Relaxed point defects in InAlAs2 (P-4m2)

Each is one defect in a periodic cell, named by the atoms that it adds and removes. Nearby atoms may have rearranged, and its site needn't be the most stable one. Unless it was free, the lattice is the bulk crystal's, which may come from another functional.

Co in place of one Al atom (Al11As24CoIn12, atomic moments summing to 1.9 μB), relaxed in r2SCAN+rVV10:
48
Lattice="-4.1443 -8.2885 -5.8745 4.1443 -8.2885 5.8745 -8.2885 4.1443 5.8745" pbc="T T T"
Al -6.212 -6.216 -2.954
As -2.069 -12.414 -1.6
As -6.214 -8.284 -1.598
As -2.082 -8.205 -1.639
As -2.081 -4.228 -1.629
As -6.207 -4.148 -1.603
In -0.003 -16.537 0.002
In 0.001 -12.465 0.004
In -4.144 -12.426 0
In -8.288 -8.286 -0.001
In -4.128 -8.276 -0.016
In -0.028 -8.283 -0.028
In -8.269 -4.102 0.01
In -4.123 -4.141 -0.008
In -0.029 -4.134 -0.024
As -4.142 -10.35 1.589
As -0.003 -10.37 1.589
As -8.283 -6.202 1.59
As -4.154 -6.215 1.591
As -0.002 -6.211 1.586
As -4.141 -2.073 1.594
As -0.007 -2.054 1.584
As 0.053 -14.506 1.663
As -8.344 -2.085 1.673
Al -6.211 -10.363 2.946
Al -2.072 -10.362 2.943
Al -10.359 -6.181 2.913
Al -6.218 -6.219 2.948
Al -2.079 -6.222 2.936
Al 2.065 -6.217 2.926
Co -10.363 -2.07 2.922
Al -6.223 -2.072 2.927
Al -2.072 -2.069 2.942
As -6.211 -12.428 4.294
As -6.212 -8.294 4.292
As -2.076 -8.292 4.282
As 2.071 -8.298 4.273
As -6.221 -4.144 4.285
As -2.072 -4.147 4.275
As -6.222 -0.004 4.286
In -4.141 -8.33 5.899
In 0.001 -8.29 5.878
In -4.144 -4.153 5.878
As -4.139 -6.231 7.477
As -0.009 -6.211 7.463
As -4.144 -2.072 7.475
Al -6.213 -6.251 8.809
Al -2.068 -6.216 8.831

Co in place of one Al atom (Al11As24CoIn12, charge +2), relaxed in r2SCAN+rVV10:
48
Lattice="-4.1443 -8.2885 -5.8745 4.1443 -8.2885 5.8745 -8.2885 4.1443 5.8745" pbc="T T T"
Al -6.206 -6.193 -2.892
Co -2.08 -6.203 -2.95
As -2.109 -8.142 -1.776
As -2.09 -4.255 -1.777
As -2.075 -12.414 -1.586
As -6.234 -8.295 -1.629
As -6.222 -4.106 -1.587
In -8.285 -8.29 0.011
In -4.161 -8.259 -0.035
In -4.14 -4.163 -0.017
In -8.3 -4.129 0.039
As -4.123 -10.332 1.557
As -0.018 -10.327 1.574
As -8.279 -6.212 1.601
As -4.141 -6.216 1.572
As -0.023 -6.21 1.586
As -4.173 -2.075 1.553
As -0.048 -2.078 1.562
As 0.138 -14.478 1.725
As -8.441 -2.056 1.747
Al -6.19 -10.332 2.921
Al -2.08 -10.334 2.935
Al -10.381 -6.225 2.865
Al -6.205 -6.22 2.936
Al -2.095 -6.223 2.949
Al -2.111 -2.083 2.926
Al -6.212 -2.078 2.968
As -6.183 -12.402 4.276
As -6.206 -8.284 4.291
As -2.086 -8.294 4.303
As 2.087 -8.279 4.291
As -6.22 -4.154 4.273
As -2.086 -4.143 4.263
As -6.204 0.011 4.26
In -8.314 -4.103 5.819
In -8.304 -0.021 5.818
In -8.244 -12.417 5.867
In -8.271 -8.269 5.871
In -4.164 -8.266 5.904
In 0.002 -8.269 5.869
In -4.137 -4.122 5.873
In -0.017 -4.126 5.863
As 0.052 -6.194 7.448
As -4.095 -6.192 7.481
As -4.137 -2.063 7.48
Al -6.199 -6.179 8.741
Al -2.013 -6.197 8.818
Al -6.221 -2.059 8.783

Co in place of one Al atom (Al11As24CoIn12, charge +4), relaxed in r2SCAN+rVV10:
48
Lattice="-4.1443 -8.2885 -5.8745 4.1443 -8.2885 5.8745 -8.2885 4.1443 5.8745" pbc="T T T"
As -3.997 -6.198 -4.096
Al -6.205 -6.208 -2.876
Co -2.085 -6.216 -2.927
As -2.104 -8.156 -1.76
As -2.087 -4.266 -1.757
As -2.076 -12.429 -1.574
As -6.235 -8.309 -1.599
As -6.211 -4.11 -1.559
In -4.157 -8.269 -0.035
In -8.309 -4.159 0.003
In -4.13 -4.182 -0.009
In -12.394 -4.144 -0.012
As -4.108 -10.347 1.574
As -0.003 -10.344 1.599
As -8.293 -6.216 1.613
As -4.143 -6.233 1.599
As -0.02 -6.22 1.613
As -4.162 -2.085 1.574
As -0.041 -2.086 1.599
As -8.465 -2.062 1.798
Al -2.065 -10.352 2.934
Al -6.187 -10.337 2.909
Al -10.384 -6.237 2.899
Al -6.212 -6.234 2.934
Al -2.092 -6.233 2.949
Al 2.065 -6.216 2.936
Al -2.105 -2.093 2.935
Al -6.2 -2.088 2.974
As -6.214 0.013 4.249
As -6.191 -12.399 4.266
As -6.218 -8.299 4.282
As -2.073 -8.312 4.326
As 2.087 -8.29 4.304
As -6.235 -4.17 4.269
As -2.089 -4.158 4.29
In -8.316 -4.114 5.831
In -8.301 -0.025 5.826
In -8.277 -8.276 5.864
In -4.17 -8.264 5.862
In 0.014 -8.276 5.87
In -4.157 -4.13 5.852
In -0.012 -4.136 5.853
In -4.16 -0.019 5.868
As -4.101 -6.214 7.497
As 0.066 -6.199 7.47
As -4.143 -2.076 7.492
Al -6.2 -6.194 8.776
Al -2.006 -6.193 8.813

Co in place of one Al atom (Al11As24CoIn12, charge -2, atomic moments summing to 1.8 μB), loosely relaxed in r2SCAN+rVV10:
48
Lattice="-4.1443 -8.2885 -5.8745 4.1443 -8.2885 5.8745 -8.2885 4.1443 5.8745" pbc="T T T"
Al -6.245 -6.217 -2.962
Al -2.067 -10.312 -2.892
As -2.072 -8.153 -1.721
As -2.074 -4.279 -1.723
As -2.077 -12.43 -1.598
As -6.214 -8.282 -1.584
As -6.222 -4.155 -1.595
In -4.06 -8.291 -0.056
In -0.079 -8.298 -0.059
In -4.067 -4.143 -0.064
In -0.081 -4.121 -0.06
In -4.146 -12.43 0.008
In -8.281 -8.277 0.019
In -0.032 -16.514 0.058
In -0.031 -12.482 0.054
In -8.252 -4.091 0.056
As -4.16 -10.349 1.596
As -0.007 -10.347 1.583
As -8.276 -6.213 1.618
As -4.143 -6.218 1.574
As -0.006 -6.209 1.557
As -4.101 -2.083 1.581
As 0.024 -2.073 1.586
As -0.002 -14.496 1.682
As -8.282 -2.074 1.687
Co -10.359 -2.073 2.779
Al -2.073 -10.377 2.933
Al -2.069 -6.217 2.915
Al 2.046 -6.217 2.927
Al -6.175 -2.074 2.91
Al -2.041 -2.056 2.933
Al -6.215 -10.362 2.977
Al 2.047 -10.407 2.982
Al -6.194 -6.225 2.957
As -6.218 -12.428 4.333
As -6.215 -8.292 4.327
As -2.08 -8.289 4.269
As 2.065 -8.288 4.276
As -6.208 -4.141 4.288
As -2.075 -4.142 4.276
As -6.209 -0.01 4.297
In -4.118 -8.345 5.933
In -0.006 -8.288 5.874
In -4.146 -4.155 5.891
As -4.166 -6.219 7.489
As -0.054 -6.212 7.477
As -4.141 -2.072 7.486
Al -2.104 -6.212 8.85

Co in place of one Al atom (Al11As24CoIn12, charge -4), loosely relaxed in r2SCAN+rVV10:
48
Lattice="-4.1443 -8.2885 -5.8745 4.1443 -8.2885 5.8745 -8.2885 4.1443 5.8745" pbc="T T T"
As -3.952 -6.215 -4.113
Al -6.141 -6.213 -3.015
Al -2.1 -10.302 -2.884
As -2.06 -8.126 -1.775
As -2.051 -4.299 -1.782
As -2.113 -12.436 -1.633
As -6.191 -8.257 -1.576
As -6.185 -4.174 -1.606
In -4.006 -8.298 -0.062
In -4.005 -4.11 -0.081
In -0.126 -4.064 -0.06
In -8.292 -8.259 -0.013
In -0.135 -8.324 -0.045
In -8.245 -4.039 0.042
In -0.057 -16.434 0.06
In -0.065 -12.571 0.058
As -0.034 -6.191 1.53
As -4.166 -10.368 1.605
As -0.004 -10.399 1.567
As -8.313 -6.197 1.597
As -4.158 -6.206 1.558
As -4.142 -2.058 1.603
As 0.002 -2.015 1.588
As -8.461 -2.092 1.751
Al -2.056 -10.403 2.922
Al -6.226 -6.228 2.933
Al -2.083 -6.221 2.892
Al 2.007 -6.216 2.907
Co -10.351 -2.07 2.945
Al -6.274 -2.066 2.87
Al -2.059 -2.027 2.935
Al -6.23 -10.381 2.971
Al 2.034 -10.417 2.98
As -2.094 -8.296 4.239
As 2.043 -8.283 4.241
As -6.237 -12.443 4.319
As -6.245 -8.3 4.3
As -6.259 -4.136 4.27
As -2.101 -4.14 4.263
As -6.245 -0.009 4.284
In -4.146 -8.425 5.929
In -0.022 -8.287 5.857
In -4.189 -4.167 5.869
In -0.021 -4.154 5.875
As -4.185 -6.245 7.459
As -0.028 -6.22 7.481
As -4.165 -2.07 7.466
Al -2.114 -6.212 8.822

Co in place of one Al atom (Al11As24CoIn12, charge -3, atomic moments summing to 1.5 μB), loosely relaxed in r2SCAN+rVV10:
48
Lattice="-4.1443 -8.2885 -5.8745 4.1443 -8.2885 5.8745 -8.2885 4.1443 5.8745" pbc="T T T"
Al -6.235 -6.213 -2.956
Al -2.078 -10.31 -2.883
As -2.068 -8.183 -1.693
As -2.063 -4.244 -1.698
As -2.091 -12.435 -1.614
As -6.199 -8.269 -1.575
As -6.194 -4.16 -1.585
In -0.022 -16.526 0.036
In -0.031 -12.481 0.031
In -4.148 -12.431 0.01
In -8.283 -8.274 0.012
In -4.05 -8.295 -0.028
In -0.085 -8.31 -0.029
In -8.256 -4.093 0.034
In -4.045 -4.129 -0.038
In -0.077 -4.108 -0.038
As -4.143 -10.356 1.612
As 0.011 -10.368 1.599
As -8.294 -6.206 1.617
As -4.147 -6.212 1.581
As -0.027 -6.207 1.563
As -4.089 -2.071 1.604
As 0.022 -2.061 1.603
As -0.018 -14.5 1.652
As -8.279 -2.072 1.665
Co -10.368 -2.074 2.797
Al -2.05 -10.387 2.942
Al -6.211 -6.216 2.945
Al -2.076 -6.22 2.925
Al 2.026 -6.216 2.923
Al -6.182 -2.071 2.908
Al -6.217 -10.367 2.956
Al 2.064 -10.409 2.983
Al -2.033 -2.046 2.953
As -6.217 -12.429 4.306
As -6.227 -8.292 4.294
As -2.071 -8.296 4.261
As 2.066 -8.285 4.257
As -6.233 -4.136 4.285
As -2.078 -4.141 4.27
As -6.222 -0.011 4.291
In -4.13 -8.349 5.902
In 0.004 -8.293 5.874
In -4.155 -4.152 5.883
As -4.16 -6.227 7.479
As -0.046 -6.217 7.479
As -4.157 -2.071 7.489
Al -2.099 -6.217 8.836

Co in place of one Al atom (Al11As24CoIn12, charge -1, atomic moments summing to 2.6 μB), loosely relaxed in r2SCAN+rVV10:
48
Lattice="-4.1443 -8.2885 -5.8745 4.1443 -8.2885 5.8745 -8.2885 4.1443 5.8745" pbc="T T T"
Al -6.197 -6.215 -2.951
Al -2.076 -10.345 -2.923
Co -2.072 -6.217 -2.935
As -2.08 -8.231 -1.663
As -2.076 -4.198 -1.664
As -2.071 -12.435 -1.595
As -6.217 -8.288 -1.591
As -6.218 -4.146 -1.59
In -0.004 -16.532 0.032
In -0.007 -12.465 0.029
In -4.145 -12.43 0.002
In -8.288 -8.284 0.005
In -4.106 -8.293 -0.024
In -0.043 -8.295 -0.035
In -8.273 -4.107 0.033
In -4.104 -4.135 -0.028
In -0.042 -4.129 -0.033
As -4.146 -10.355 1.595
As 0.001 -10.351 1.584
As -8.29 -6.215 1.598
As -4.146 -6.215 1.579
As -0.008 -6.214 1.57
As -4.145 -2.072 1.591
As -0.001 -2.071 1.586
As 0.058 -14.497 1.657
As -8.35 -2.073 1.657
Al -2.064 -10.369 2.937
Al 2.072 -10.374 2.95
Al -6.213 -6.223 2.939
Al -2.074 -6.219 2.925
Al 2.056 -6.216 2.925
Al -6.234 -2.075 2.918
Al -2.068 -2.065 2.934
Al -6.215 -10.361 2.952
As -6.212 -12.432 4.298
As -6.213 -8.289 4.295
As -2.079 -8.29 4.277
As 2.076 -8.284 4.279
As -6.218 -4.146 4.277
As -2.076 -4.144 4.275
As -6.216 -0.005 4.283
In -4.137 -8.327 5.908
In 0 -8.285 5.872
In -4.149 -4.149 5.877
As -4.141 -6.217 7.471
As -0.002 -6.213 7.472
As -4.145 -2.073 7.472
Al -2.073 -6.215 8.826

Co in place of one Al atom (Al11As24CoIn12, charge +1, atomic moments summing to 1.2 μB), relaxed in r2SCAN+rVV10:
48
Lattice="-4.1443 -8.2885 -5.8745 4.1443 -8.2885 5.8745 -8.2885 4.1443 5.8745" pbc="T T T"
Al -6.259 -6.207 -2.905
As -2.096 -8.208 -1.718
As -2.101 -4.224 -1.723
As -2.068 -12.433 -1.574
As -6.229 -8.301 -1.608
As -6.242 -4.124 -1.583
In 0.013 -12.446 0.025
In -8.282 -8.297 0.012
In -4.137 -8.274 -0.046
In -4.137 -4.167 -0.036
In -12.41 -4.116 0.025
In -8.29 -4.116 0.058
As -4.139 -10.338 1.575
As -0.023 -10.338 1.577
As -8.269 -6.22 1.611
As -4.15 -6.225 1.571
As -0.008 -6.219 1.578
As -4.122 -2.089 1.555
As -0.017 -2.09 1.568
As 0.041 -14.491 1.742
As -8.342 -2.067 1.75
Al -2.087 -10.349 2.944
Al -10.362 -6.238 2.889
Al -2.088 -6.228 2.932
Co -10.366 -2.074 2.9
Al -6.168 -2.079 2.938
Al -2.077 -2.086 2.933
Al -6.197 -10.349 2.952
Al -6.198 -6.227 2.955
As -6.199 -12.415 4.31
As -6.205 -8.294 4.316
As -2.09 -8.293 4.295
As 2.083 -8.287 4.298
As -2.072 -4.156 4.266
As -6.2 -4.148 4.281
As -6.204 -0.008 4.283
In -8.313 -4.122 5.806
In -8.321 -0.024 5.804
In -4.145 -8.302 5.926
In -0.007 -8.282 5.874
In -4.127 -4.139 5.882
In -0.012 -4.135 5.879
As -4.124 -6.208 7.49
As -0.01 -6.207 7.461
As -4.135 -2.073 7.492
Al -6.219 -6.198 8.766
Al -2.057 -6.21 8.846
Al -6.22 -2.073 8.797

Co in place of one Al atom (Al11As24CoIn12, charge +3, atomic moments summing to 0.7 μB), relaxed in r2SCAN+rVV10:
48
Lattice="-4.1443 -8.2885 -5.8745 4.1443 -8.2885 5.8745 -8.2885 4.1443 5.8745" pbc="T T T"
As -4.003 -6.188 -4.124
Al -6.209 -6.194 -2.889
Co -2.084 -6.203 -2.945
As -2.107 -8.145 -1.776
As -2.089 -4.253 -1.774
As -2.077 -12.417 -1.584
As -6.233 -8.296 -1.62
As -6.215 -4.103 -1.579
In -4.158 -8.258 -0.04
In -4.134 -4.167 -0.017
In -8.301 -4.134 0.017
As -4.115 -10.334 1.559
As -0.012 -10.332 1.581
As -8.285 -6.207 1.604
As -4.141 -6.219 1.579
As -0.024 -6.209 1.593
As -4.167 -2.073 1.556
As -0.047 -2.075 1.575
As -8.45 -2.053 1.773
Al -6.187 -10.329 2.911
Al -2.074 -10.337 2.93
Al -10.385 -6.229 2.876
Al -6.206 -6.222 2.93
Al -2.095 -6.222 2.945
Al -2.11 -2.083 2.926
Al -6.202 -2.079 2.968
As -6.184 -12.395 4.268
As -6.212 -8.286 4.282
As -2.079 -8.298 4.308
As 2.086 -8.278 4.292
As -6.228 -4.158 4.267
As -2.088 -4.145 4.271
As -6.208 0.016 4.25
In -8.316 -4.103 5.818
In -8.304 -0.019 5.816
In -8.247 -12.42 5.859
In -8.274 -8.267 5.861
In -4.166 -8.261 5.877
In 0.007 -8.266 5.865
In -4.146 -4.122 5.859
In -0.017 -4.125 5.856
In -4.148 -0.004 5.872
As -4.096 -6.2 7.487
As 0.058 -6.191 7.453
As -4.14 -2.064 7.483
Al -6.2 -6.179 8.752
Al -2.007 -6.19 8.814
Al -6.224 -2.06 8.791

One In vacancy (Al16As32In15, net moment 2.2 μB), relaxed in r2SCAN+rVV10:
63
Lattice="0 0 -11.7491 -8.2885 8.2885 -5.8745 16.5771 0 11.7491" pbc="T T T"
In 0 4.008 -11.71
In -4.154 4.154 -11.749
As 0 1.807 -10.262
As 0 6.178 -10.167
As -4.164 6.224 -10.132
Al -2.025 2.039 -8.859
Al 2.025 2.039 -8.859
Al -2.076 6.213 -8.812
Al 2.076 6.213 -8.812
Al -6.25 6.263 -8.764
As 2.084 0 -7.461
As -2.064 4.124 -7.492
As 2.064 4.124 -7.492
In 0 0 -5.875
In 4.143 0 -5.858
In 8.289 0 -5.871
In -4.135 4.135 -5.875
In 0 4.143 -5.891
In 4.135 4.135 -5.875
In 8.289 4.28 -5.836
As 8.289 6.482 -4.388
As 0 2.084 -4.288
As 4.124 2.064 -4.257
As 8.289 2.11 -4.292
As -4.148 6.225 -4.29
As 0 6.214 -4.283
As 4.148 6.225 -4.29
Al 6.263 6.25 -2.985
Al 10.314 6.25 -2.985
Al 2.039 2.025 -2.89
Al 6.213 2.076 -2.937
Al 10.364 2.076 -2.937
Al -2.076 6.213 -2.937
Al 2.076 6.213 -2.937
As 6.178 0 -1.582
As 10.399 0 -1.582
As -2.063 4.141 -1.585
As 2.063 4.141 -1.585
As 6.224 4.164 -1.617
As 10.353 4.164 -1.617
As 1.807 0 -1.487
In 4.008 0 -0.039
In 8.289 0 -0.004
In 12.569 0 -0.039
In 8.289 4.145 -0.016
In 4.154 4.154 0
As 4.141 2.063 1.585
As 8.289 2.074 1.592
As 12.436 2.063 1.585
As 4.164 6.224 1.617
As 8.289 6.205 1.587
Al 6.213 2.076 2.937
Al 10.364 2.076 2.937
Al 6.25 6.263 2.985
As 6.214 0 4.283
As 10.363 0 4.283
As 14.493 0 4.288
As 6.225 4.148 4.29
As 10.352 4.148 4.29
In 12.434 0 5.891
As 12.453 2.064 7.492
Al 14.538 2.025 8.859
As 14.77 0 10.262
